Relaxed structures: amorphous Ni50Si38Nb12

A learned potential made each cell by melting and quenching, and DFT then relaxed it at 0 K.

A cell of the glass, with its volume free (12 Nb, 50 Ni and 38 Si atoms), relaxed in r2SCAN:
100
Lattice="10.6697 0 0 0 10.6697 0 0 0 10.6697" pbc="T T T"
Si 4.599 1.453 0.011
Ni 6.595 6.451 0.232
Ni 1.744 8.959 0.15
Si 8.337 0.251 0.43
Ni 6.725 2.045 0.432
Ni 9.167 2.473 0.406
Si 2.463 3.449 0.353
Si 0.774 0.383 0.589
Si 4.437 6.852 0.589
Si 0.073 4.218 0.692
Nb 4.844 4.217 0.736
Nb 2.116 6.15 0.952
Ni 8.575 5.015 1.154
Si 3.228 10.497 1.224
Ni 5.994 10.548 1.272
Nb 8.582 7.46 1.622
Ni 0.978 2.407 1.656
Ni 5.806 8.203 1.793
Si 0.571 8.031 1.964
Ni 9.83 9.847 1.958
Ni 3.607 2.023 2.076
Si 7.323 3.454 2.079
Ni 3.205 8.34 2.053
Ni 8.061 1.168 2.431
Si 6.424 5.816 2.41
Ni 10.522 5.873 2.385
Si 5.741 1.679 2.709
Si 7.58 9.489 2.743
Si 10.245 1.171 2.825
Ni 9.569 3.343 2.786
Ni 1.891 0.588 2.933
Nb 2.431 4.247 2.858
Ni 4.218 6.085 2.876
Ni 5.043 3.729 3.343
Ni 4.301 10.371 3.266
Ni 6.973 7.555 3.894
Si 4.583 8.118 3.869
Si 2.156 9.274 3.944
Nb 8.456 5.305 4.008
Nb 1.715 6.781 4.067
Ni 6.683 0.2 4.172
Si 0.268 4.594 4.243
Ni 0.74 2.428 4.27
Nb 9.571 8.209 4.26
Ni 7.263 2.814 4.363
Si 3.028 2.399 4.466
Ni 0.251 10.474 4.5
Ni 6.002 5.42 4.778
Si 8.773 0.238 4.898
Ni 5.007 1.608 4.93
Ni 2.804 0.283 5.345
Si 9.318 2.833 5.294
Si 3.77 5.956 5.309
Si 5.079 10.013 5.488
Ni 2.037 4.258 5.726
Ni 10.253 6.133 5.678
Si 5.685 3.468 5.897
Ni 5.47 7.743 5.879
Ni 7.591 9.186 5.855
Si 7.63 6.87 6
Ni 3.052 8.403 5.952
Si 0.745 8.294 6.065
Si 0.804 1.148 6.178
Nb 7.263 1.21 6.785
Ni 3.538 2.308 6.768
Nb 7.96 4.444 6.922
Ni 9.966 10.066 6.88
Ni 5.275 5.589 7.057
Ni 1.752 6.391 7.156
Si 0.065 4.707 7.341
Si 3.289 10.195 7.438
Ni 9.944 2.422 7.492
Si 3.384 4.516 7.637
Ni 5.685 9.668 7.604
Si 1.551 2.813 7.778
Nb 9.698 7.326 7.826
Si 4.332 7.724 7.778
Ni 1.461 9.047 8.118
Si 7.998 9.456 8.071
Ni 5.687 3.262 8.166
Ni 6.82 7.349 8.245
Si 4.897 1.081 8.276
Si 0.482 0.325 8.699
Si 7.972 2.573 8.919
Ni 8.985 0.629 8.979
Ni 3.401 2.725 9.154
Si 5.679 5.398 9.156
Ni 3.511 6.231 9.204
Ni 9.591 4.266 9.266
Ni 1.496 4.752 9.261
Si 1.32 7.161 9.309
Ni 6.606 0.122 9.524
Ni 2.62 0.314 9.557
Si 8.33 6.148 9.593
Ni 0.793 2.282 9.845
Nb 4.441 9.137 9.985
Ni 7.19 4.158 10.121
Nb 9.879 8.959 10.098
Si 7.071 8.673 10.456
Ni 10.335 6.332 10.564

A cell of the glass, with its volume free (12 Nb, 50 Ni and 38 Si atoms), relaxed in r2SCAN:
100
Lattice="10.6971 0 0 0 10.6971 0 0 0 10.6971" pbc="T T T"
Ni 4.477 3.842 0.22
Ni 0.284 3.172 0.366
Ni 0.952 5.619 0.361
Ni 3.564 6.228 0.491
Ni 8.335 2.734 0.734
Si 8.225 7.055 0.728
Ni 2.844 1.907 0.827
Si 2.476 4.182 0.915
Ni 5.834 7.343 1.004
Si 7.468 9.473 1.039
Ni 1.641 7.761 1.127
Si 0.169 9.408 1.262
Ni 6.629 0.824 1.381
Ni 9.201 0.589 1.558
Ni 2.634 10.186 1.581
Si 0.753 1.279 1.728
Ni 7.453 5.211 1.836
Ni 6.065 3.136 1.899
Si 3.795 8.078 1.899
Si 9.789 4.058 2.119
Si 5.038 5.267 2.061
Si 4.348 0.966 2.306
Nb 10.164 6.603 2.407
Ni 5.369 9.567 2.391
Ni 1.269 3.382 2.583
Ni 3.782 3.34 2.805
Si 7.805 2.146 2.948
Nb 2.338 5.918 3.017
Nb 7.47 7.719 3.117
Ni 0.02 10.444 3.326
Ni 2.254 1.208 3.478
Nb 1.682 8.632 3.566
Nb 8.131 10.377 3.643
Ni 5.96 0.901 3.88
Ni 8.399 4.061 3.912
Si 6.678 5.392 4.002
Nb 10.351 2.044 4.232
Si 9.733 8.455 4.222
Ni 0.115 4.701 4.254
Ni 4.433 5.218 4.425
Ni 5.937 3.264 4.467
Ni 3.836 10.229 4.469
Si 2.239 3.761 4.639
Si 5.951 9.224 4.597
Si 4.128 1.956 4.677
Si 3.85 7.402 4.729
Ni 8.871 6.278 5.035
Si 0.551 6.749 4.977
Si 1.354 0.032 5.214
Ni 7.859 2.132 5.365
Ni 6.18 7.038 5.384
Ni 8.108 8.91 5.795
Si 9.361 3.967 5.932
Ni 2.485 5.686 5.93
Ni 2.291 1.976 5.987
Si 8.727 0.344 6.264
Nb 2.034 8.501 6.33
Ni 6.308 0.01 6.359
Ni 4.674 8.711 6.438
Ni 4.335 3.413 6.486
Nb 6.952 4.616 6.617
Si 3.675 0.044 6.664
Si 0.032 1.798 6.733
Ni 0.78 3.961 6.751
Si 4.632 5.595 6.793
Ni 10.2 7.786 6.904
Si 8.016 7.033 6.962
Si 6.377 2.118 7.082
Ni 1.647 0.229 7.63
Si 1.036 6.217 7.612
Ni 9.468 5.449 7.757
Ni 5.982 7.122 7.849
Ni 3.424 6.966 7.987
Si 3.17 2.156 8.111
Si 8.722 9.234 8.064
Ni 9.869 0.472 8.212
Si 5.976 9.384 8.215
Nb 8.575 3.045 8.414
Ni 4.889 0.691 8.49
Si 0.53 9.268 8.55
Ni 3.442 9.287 8.61
Ni 0.929 2.337 8.766
Ni 5.42 3.097 8.794
Nb 2.88 4.56 8.882
Si 7.616 5.93 9.099
Si 0.26 4.469 9.17
Nb 7.373 0.661 9.434
Ni 5.361 5.496 9.437
Nb 10.135 7.255 9.72
Si 2.042 7.415 9.673
Si 4.734 7.692 9.744
Ni 7.392 8.323 9.685
Si 3.256 0.137 10.149
Si 9.779 1.508 10.182
Ni 9.458 9.812 10.244
Ni 1.032 0.27 10.303
Si 6.799 3.991 10.459
Ni 5.314 9.783 10.513
Si 5.166 1.738 10.645
Ni 9.105 4.928 10.572

A cell of the glass, with its volume free (12 Nb, 50 Ni and 38 Si atoms), relaxed in r2SCAN:
100
Lattice="10.6558 0 0 0 10.6558 0 0 0 10.6558" pbc="T T T"
Si 0.114 3.678 0.041
Ni 7.788 5.902 0.089
Si 9.303 7.763 0.053
Ni 1.018 7.771 0.222
Si 8.026 0.995 0.326
Si 7.302 3.612 0.337
Nb 2.481 4.929 0.298
Si 5.537 10.238 0.347
Ni 5.87 1.819 0.399
Si 6.154 7.657 0.41
Ni 7.721 9.33 0.411
Ni 0.796 1.498 0.641
Ni 10.221 5.782 0.704
Ni 3.425 0.799 0.921
Ni 9.199 2.616 1.427
Ni 4.344 3.186 1.522
Si 3.666 6.949 1.534
Si 1.019 9.964 1.463
Nb 5.724 5.39 1.844
Ni 9.504 10.622 1.755
Si 2.307 2.659 2.023
Si 8.615 4.85 2.084
Ni 7.753 7.232 2.103
Ni 0.461 4.019 2.21
Si 1.151 6.295 2.231
Ni 10.179 8.03 2.163
Ni 6.816 0.222 2.285
Ni 2.13 8.317 2.42
Nb 4.924 9.058 2.607
Si 4.689 1.21 2.883
Ni 2.884 4.782 2.929
Nb 6.802 2.888 2.987
Si 8.267 9.2 3.056
Ni 2.66 10.648 3.105
Nb 0.466 1.443 3.298
Si 8.562 1.028 3.566
Ni 10.089 5.813 3.737
Ni 4.215 6.67 3.775
Ni 7.427 5.342 3.881
Si 4.83 4.23 4.05
Si 6.376 7.31 3.997
Nb 0.18 9.407 4.214
Ni 2.96 2.224 4.268
Nb 9.309 3.401 4.334
Si 1.145 4.267 4.324
Si 2.987 8.76 4.405
Ni 1.637 6.765 4.455
Ni 8.647 7.488 4.497
Si 6.357 10.375 4.62
Ni 5.264 2.136 4.986
Ni 4.09 10.648 5.336
Si 1.832 0.388 5.428
Ni 8.545 9.784 5.385
Ni 5.033 8.381 5.54
Si 9.872 1.021 5.644
Ni 3.009 4.467 5.553
Ni 7.552 1.398 5.696
Ni 0.924 2.492 5.675
Ni 7.139 3.758 5.783
Ni 5.499 5.79 5.789
Si 10.562 7.318 5.841
Si 7.912 5.825 5.946
Si 3.414 6.709 5.905
Ni 1.956 8.828 6.421
Si 5.063 3.696 6.64
Ni 6.634 9.711 6.931
Si 5.609 1.098 7.034
Ni 9.565 2.953 7.031
Ni 9.845 5.432 6.98
Ni 1.589 6.285 6.999
Nb 3.126 1.995 7.122
Ni 8.543 7.695 7.13
Si 10.355 9.498 7.057
Si 1.104 4.039 7.193
Si 6.189 7.484 7.347
Si 4.133 9.758 7.474
Ni 0.713 0.886 7.603
Ni 8.864 0.541 7.674
Si 7.537 2.6 7.886
Ni 3.845 7.632 7.853
Nb 3.454 4.719 8.295
Nb 6.713 5.111 8.268
Ni 0.023 7.704 8.477
Ni 5.411 2.716 8.72
Si 8.025 9.274 8.71
Si 9.077 6.152 8.937
Ni 6.836 0.576 9.048
Ni 0.595 5.25 9.069
Si 2.17 6.939 9.145
Ni 5.704 8.887 9.135
Ni 4.332 0.494 9.206
Si 9.983 1.885 9.214
Ni 1.521 2.843 9.174
Si 2.061 0.513 9.429
Ni 8.915 3.91 9.403
Nb 10.299 10.049 9.782
Si 3.559 2.528 10.044
Ni 4.491 6.607 10.008
Si 5.097 4.419 10.243
Nb 3.267 8.993 10.511

A cell of the glass, with its volume free (12 Nb, 50 Ni and 38 Si atoms), relaxed in r2SCAN:
100
Lattice="10.6419 0 0 0 10.6419 0 0 0 10.6419" pbc="T T T"
Ni 8.864 3.895 0.126
Ni 5.824 6.148 0.07
Si 8.141 5.982 0.232
Si 1.83 9.447 0.152
Ni 2.689 1.063 0.425
Si 8.237 9.562 0.663
Ni 4.138 9.879 0.683
Ni 0.284 1.632 0.769
Si 4.024 2.814 0.92
Nb 3.614 5.334 0.908
Ni 0.392 5.468 1.224
Nb 8.123 1.411 1.338
Nb 6.432 3.753 1.389
Ni 2.254 7.485 1.366
Si 4.738 7.843 1.426
Ni 7.487 7.573 1.493
Nb 10.251 7.906 1.462
Ni 1.814 3.402 1.625
Si 6.094 10.036 1.767
Si 10.058 3.426 1.947
Si 10.196 10.459 1.939
Ni 4.738 1.203 2.355
Ni 8.595 5.349 2.377
Ni 1.749 9.971 2.361
Si 5.85 5.954 2.524
Si 2.531 1.5 2.832
Si 1.894 5.467 2.884
Ni 8.262 9.569 2.858
Ni 0.113 1.65 3.234
Ni 3.81 6.797 3.297
Ni 6.164 8.076 3.339
Ni 4.045 9.564 3.358
Si 6.274 2.27 3.52
Ni 8.492 3.051 3.514
Nb 3.871 3.771 3.574
Si 1.847 7.978 3.594
Ni 10.543 6.506 3.688
Si 8.424 7.467 3.657
Ni 10.53 9.12 3.941
Si 8.656 0.857 3.971
Ni 0.311 4.123 3.991
Ni 6.378 10.619 3.96
Ni 6.593 4.529 4.105
Si 8.776 4.99 4.629
Si 2.151 10.308 4.667
Ni 1.833 2.001 4.979
Si 4.764 5.694 5.066
Si 5.427 8.926 5.141
Nb 4.331 1.039 5.299
Si 0.017 0.529 5.4
Nb 2.013 5.99 5.422
Ni 3.193 8.467 5.526
Ni 7.183 1.646 5.562
Ni 9.76 2.603 5.734
Si 5.573 3.237 5.665
Si 9.953 7.48 5.675
Nb 8.452 9.653 5.721
Nb 7.113 6.72 5.924
Si 1.039 3.782 6.125
Ni 0.76 9.167 6.278
Ni 9.956 5.329 6.445
Ni 7.698 3.976 6.539
Si 6.244 10.571 6.866
Nb 3.423 3.521 6.985
Ni 4.302 6.37 7.117
Ni 2.156 0.988 7.219
Ni 5.07 8.604 7.232
Si 8.382 1.851 7.429
Si 2.373 7.488 7.478
Ni 10.214 0.516 7.599
Si 5.705 4.638 7.573
Si 3.241 9.8 7.631
Ni 5.887 1.999 7.799
Ni 0.224 7.163 7.78
Ni 7.339 8.662 7.915
Si 8.593 6.69 7.978
Ni 0.66 2.732 8.06
Si 9.664 9.081 8.093
Ni 1.303 5.025 8.194
Si 9.383 3.985 8.261
Si 6.054 6.964 8.595
Ni 1.301 9.23 8.676
Si 3.817 1.556 8.835
Ni 5.074 10.321 8.942
Ni 7.361 4.907 9.007
Si 3.468 5.342 8.957
Nb 7.687 0.079 9.172
Si 1.157 0.93 9.349
Ni 9.495 1.959 9.479
Ni 5.079 3.697 9.589
Ni 9.975 5.799 9.587
Nb 3.753 7.911 9.615
Ni 2.596 3.333 9.734
Si 7.204 2.605 9.754
Ni 8.79 8.013 9.889
Si 1.313 6.848 9.964
Si 0.487 3.783 10.211
Ni 10.175 10.168 10.199
Ni 6.236 8.661 10.279
Ni 5.556 1.281 10.637

A cell of the glass, with its volume free (12 Nb, 50 Ni and 38 Si atoms), relaxed in r2SCAN:
100
Lattice="10.6722 0 0 0 10.6722 0 0 0 10.6722" pbc="T T T"
Si 4.691 8.015 0.04
Ni 8.624 1.907 0.427
Nb 4.531 4.363 0.41
Nb 1.372 7.862 0.515
Nb 9.507 9.734 0.524
Ni 5.83 9.991 0.543
Si 1.908 5.342 0.745
Ni 0.277 1.382 1.104
Nb 9.967 5.52 1.172
Ni 3.341 9.581 1.169
Si 7.123 5.565 1.39
Ni 3.56 6.738 1.592
Si 7.379 8.626 1.651
Si 7.128 0.744 1.798
Ni 4.571 1.141 1.771
Ni 6.811 3.147 1.915
Si 2.32 1.452 1.976
Ni 1.2 3.587 2.102
Si 9.58 2.957 2.276
Si 10.115 7.758 2.339
Ni 5.371 8.051 2.544
Ni 9.194 0.77 2.588
Si 4.654 3.143 2.687
Nb 0.883 9.913 2.708
Ni 5.435 5.281 2.834
Si 3.028 4.822 2.854
Ni 1.369 6.734 2.979
Si 2.955 8.439 3.088
Ni 8.418 4.572 3.231
Ni 7.611 6.924 3.159
Si 5.314 10.22 3.188
Ni 8.828 9.115 3.43
Ni 3.203 0.157 3.715
Ni 0.486 1.813 3.816
Ni 2.79 2.626 3.927
Ni 7.313 0.343 4.105
Ni 5.252 1.698 4.19
Si 6.617 3.688 4.207
Ni 3.395 6.525 4.265
Si 10.255 3.857 4.548
Si 6.796 8.812 4.502
Ni 1.597 4.786 4.648
Nb 9.919 6.386 4.554
Si 5.604 6.617 4.57
Si 9.683 0.152 4.706
Ni 8.643 2.304 4.759
Ni 4.415 8.629 4.835
Ni 0.22 8.771 4.927
Si 1.621 0.08 5.307
Nb 4.284 4.189 5.398
Si 1.543 6.866 5.605
Si 7.752 6.703 5.685
Ni 8.313 4.49 5.794
Ni 5.675 10.467 5.777
Si 3.861 1.301 5.926
Ni 8.562 8.742 5.991
Si 1.792 3.036 6.092
Ni 0.051 1.55 6.35
Nb 6.293 2.582 6.452
Ni 6.02 5.751 6.586
Si 3.962 6.786 6.577
Ni 1.84 8.864 6.75
Nb 8.063 0.553 6.817
Si 4.046 9.297 7.02
Si 10.446 9.95 7.014
Ni 2.304 5.197 7.14
Si 9.094 2.93 7.23
Ni 10.467 7.397 7.206
Si 9.416 5.449 7.625
Si 6.799 9.075 7.591
Ni 3.526 2.746 7.686
Nb 2.152 0.56 7.918
Ni 7.705 7.032 7.961
Ni 0.876 3.112 8.193
Ni 7.258 4.52 8.175
Ni 4.541 4.958 8.211
Nb 5.307 0.482 8.32
Si 1.78 7.296 8.383
Ni 5.129 7.73 8.382
Ni 8.913 9.216 8.528
Ni 7.629 2.113 8.809
Si 5.472 3.06 8.898
Ni 0.62 9.197 9.009
Nb 10.107 1.068 9.082
Si 2.615 4.185 9.242
Ni 9.361 3.873 9.33
Ni 0.607 5.557 9.275
Ni 3.118 9.05 9.268
Si 7.548 0.025 9.638
Si 5.998 6.013 9.58
Si 9.789 7.426 9.61
Ni 3.264 6.422 9.796
Ni 8.181 5.893 10.081
Ni 7.105 8.209 10.104
Ni 2.131 2.073 10.164
Si 3.865 0.608 10.338
Si 7.353 3.731 10.43
Si 0.332 3.369 10.611
Si 1.462 10.469 10.628
Ni 6.011 1.782 10.662

A cell of the glass, with its volume free (12 Nb, 50 Ni and 38 Si atoms), relaxed in r2SCAN:
100
Lattice="10.6771 0 0 0 10.6771 0 0 0 10.6771" pbc="T T T"
Ni 8.894 0.216 0.033
Si 9.181 2.61 0.214
Ni 4.165 6.243 0.195
Ni 6.342 0.717 0.552
Ni 0.583 4.024 0.825
Si 10.096 8.84 0.844
Nb 1.85 10.217 0.819
Si 2.257 2.367 1.031
Si 7.888 7.417 0.971
Ni 6.256 5.835 1.156
Ni 7.117 3.491 1.273
Ni 10.011 6.495 1.286
Si 2.987 7.819 1.314
Nb 5.502 8.625 1.256
Ni 0.15 1.631 1.469
Si 4.584 4.381 1.485
Ni 2.478 5.354 1.881
Si 7.633 10.051 1.992
Ni 8.412 1.506 2.106
Si 8.127 5.386 2.349
Ni 9.491 3.718 2.43
Si 5.055 0.24 2.496
Ni 5.356 2.434 2.469
Ni 10.013 10.287 2.559
Si 0.358 5.347 2.929
Ni 8.82 8.226 2.905
Ni 3.158 1.434 3.027
Ni 1.393 3.259 2.971
Nb 0.999 7.963 2.973
Ni 3.414 9.42 3.069
Nb 4.214 6.655 3.248
Si 1.415 0.101 3.335
Ni 6.782 6.85 3.266
Si 7.417 2.992 3.563
Si 3.566 3.63 3.626
Si 10.227 1.921 3.666
Ni 5.753 4.595 3.681
Ni 6.893 0.799 3.866
Nb 6.109 9.063 4.163
Ni 1.976 5.277 4.497
Si 8.54 10.042 4.532
Ni 8.144 4.915 4.643
Ni 10.468 3.989 4.756
Si 3.417 0.18 4.999
Ni 10.562 0.157 5.009
Ni 10.094 8.458 5.047
Si 8.136 7.236 5.056
Si 3.876 8.44 5.133
Ni 1.821 9.313 5.067
Nb 5.155 1.906 5.366
Nb 1.764 2.363 5.388
Ni 5.94 6.463 5.593
Nb 8.617 2.059 5.697
Si 1.262 7.195 5.737
Ni 4.04 4.151 5.763
Si 3.583 6.275 5.801
Si 6.443 4.136 5.918
Ni 9.959 6.148 6.018
Si 6.816 0.148 6.221
Ni 4.838 9.872 6.633
Ni 7.152 8.569 6.701
Si 10.433 3.385 6.932
Si 0.25 0.804 7.09
Ni 0.631 9.313 7.051
Ni 8.904 10.339 7.146
Ni 2.71 0.443 7.186
Nb 1.835 4.936 7.26
Ni 2.957 8.04 7.293
Si 9.363 8.061 7.366
Si 3.529 2.633 7.517
Nb 7.338 5.999 7.696
Si 7.954 3.498 7.787
Ni 4.463 5.77 7.842
Si 5.25 7.866 7.8
Ni 5.524 3.598 7.953
Ni 1.417 2.348 8.13
Si 9.815 5.508 8.117
Ni 0.706 7.157 8.113
Ni 5.194 1.172 8.452
Ni 9.377 1.719 8.556
Si 7.406 0.624 8.72
Si 2.017 9.673 8.858
Si 2.713 6.581 9.145
Ni 5.925 9.563 9.093
Ni 10.589 3.729 9.246
Si 8.083 9.089 9.331
Ni 10.415 9.634 9.328
Ni 2.943 1.391 9.724
Ni 7.159 2.617 9.668
Si 5.822 4.967 9.746
Ni 9.38 7.326 9.663
Ni 6.577 7.315 9.808
Ni 3.731 8.472 9.803
Si 0.522 1.197 9.915
Nb 3.05 4.091 9.859
Si 0.627 5.705 10.096
Nb 8.424 5.024 10.301
Si 4.393 10.576 10.384
Si 5.036 2.483 10.508
Ni 1.229 7.88 10.507
